Relaxed structures: Cu(001) on Pb-ended PbTiO3(100) (tetragonal perovskite structure)

The metal film is strained to fit the substrate, and the learned potential PET-MAD placed it. DFT then relaxed the substrate's upper half and the film's two nearest planes, with the rest of the film rigid.

The substrate's slab alone (45 O, 15 Pb and 15 Ti atoms), relaxed in r2SCAN+rVV10:
75
Lattice="3.8744 4.215 0 -11.6231 8.43 0 0 0 28.5779" pbc="T T F"
O 0 1.622 5.5
O -7.749 5.837 5.5
O -3.875 5.837 5.5
O 0 5.837 5.5
O -7.749 10.052 5.5
O -1.937 3.693 5.649
O 1.937 3.693 5.649
O -9.686 7.908 5.649
O -5.812 7.908 5.649
O -1.937 7.908 5.649
Ti -1.937 1.942 5.698
Ti -5.812 6.157 5.698
Ti -1.937 6.157 5.698
Ti -9.686 10.372 5.698
Ti -5.812 10.372 5.698
Pb -3.874 4.158 7.38
Pb 0 4.158 7.38
Pb -7.749 8.373 7.38
Pb -3.874 8.373 7.38
Pb -7.749 12.588 7.38
O -1.938 1.634 7.504
O -5.812 5.849 7.504
O -1.937 5.849 7.504
O -9.686 10.064 7.504
O -5.812 10.064 7.504
O 0 1.606 9.474
Ti -1.937 1.966 9.474
O -1.937 3.73 9.474
O 1.937 3.73 9.474
O -7.749 5.821 9.474
O -3.874 5.821 9.474
O 0 5.821 9.474
Ti -5.811 6.181 9.474
Ti -1.937 6.181 9.474
O -9.686 7.945 9.474
O -5.811 7.945 9.474
O -1.937 7.945 9.474
O -7.749 10.036 9.474
Ti -9.686 10.396 9.474
Ti -5.811 10.396 9.474
Pb 0 0.032 11.336
Pb -3.874 4.247 11.336
Pb 0 4.247 11.336
Pb -7.749 8.462 11.336
Pb -3.874 8.462 11.336
O -1.937 1.607 11.375
O -5.812 5.822 11.375
O -1.937 5.822 11.375
O -9.686 10.037 11.375
O -5.812 10.037 11.375
O 0 1.58 13.326
O -7.748 5.795 13.326
O -3.874 5.795 13.326
O 0 5.795 13.326
O -7.748 10.01 13.326
Ti -1.937 1.978 13.375
O -1.937 3.755 13.375
O 1.938 3.755 13.375
Ti -5.811 6.193 13.375
Ti -1.937 6.193 13.375
O -9.685 7.97 13.375
O -5.811 7.97 13.375
O -1.937 7.97 13.375
Ti -9.686 10.408 13.375
Ti -5.811 10.408 13.375
Pb 0 0.194 15.19
O -1.937 1.59 15.208
Pb -3.875 4.409 15.19
Pb 0 4.409 15.19
O -5.811 5.805 15.208
O -1.937 5.805 15.208
Pb -7.749 8.624 15.19
Pb -3.875 8.624 15.19
O -9.685 10.02 15.208
O -5.811 10.02 15.208

The strained film alone (52 Cu atoms), relaxed in r2SCAN+rVV10:
52
Lattice="3.8744 4.215 0 -11.6231 8.43 0 0 0 28.5779" pbc="T T F"
Cu 0.711 1.932 17.511
Cu -2.568 3.229 17.511
Cu -0.184 4.202 17.511
Cu -5.846 4.526 17.511
Cu 2.201 5.175 17.511
Cu -3.462 5.499 17.511
Cu -1.078 6.472 17.511
Cu -6.74 6.796 17.511
Cu -4.356 7.768 17.511
Cu -10.019 8.093 17.511
Cu -7.634 9.065 17.511
Cu -5.25 10.038 17.511
Cu -8.528 11.335 17.511
Cu -0.034 0.311 19.261
Cu -0.928 2.581 19.261
Cu 1.456 3.554 19.261
Cu -4.206 3.878 19.261
Cu -1.822 4.851 19.261
Cu 0.562 5.823 19.261
Cu -5.1 6.147 19.261
Cu -2.716 7.12 19.261
Cu -8.379 7.444 19.261
Cu -5.994 8.417 19.261
Cu -3.61 9.39 19.261
Cu -9.273 9.714 19.261
Cu -6.888 10.687 19.261
Cu 0.712 1.933 21.086
Cu -2.567 3.23 21.086
Cu -0.182 4.203 21.086
Cu -5.845 4.527 21.086
Cu 2.202 5.176 21.086
Cu -3.461 5.5 21.086
Cu -1.076 6.472 21.086
Cu -6.739 6.797 21.086
Cu -4.355 7.769 21.086
Cu -10.017 8.094 21.086
Cu -7.633 9.066 21.086
Cu -5.249 10.039 21.086
Cu -8.527 11.336 21.086
Cu -0.033 0.312 22.866
Cu -0.927 2.582 22.866
Cu 1.457 3.554 22.866
Cu -4.206 3.879 22.866
Cu -1.821 4.851 22.866
Cu 0.563 5.824 22.866
Cu -5.1 6.148 22.866
Cu -2.716 7.121 22.866
Cu -8.378 7.445 22.866
Cu -5.994 8.418 22.866
Cu -3.61 9.39 22.866
Cu -9.272 9.715 22.866
Cu -6.888 10.687 22.866
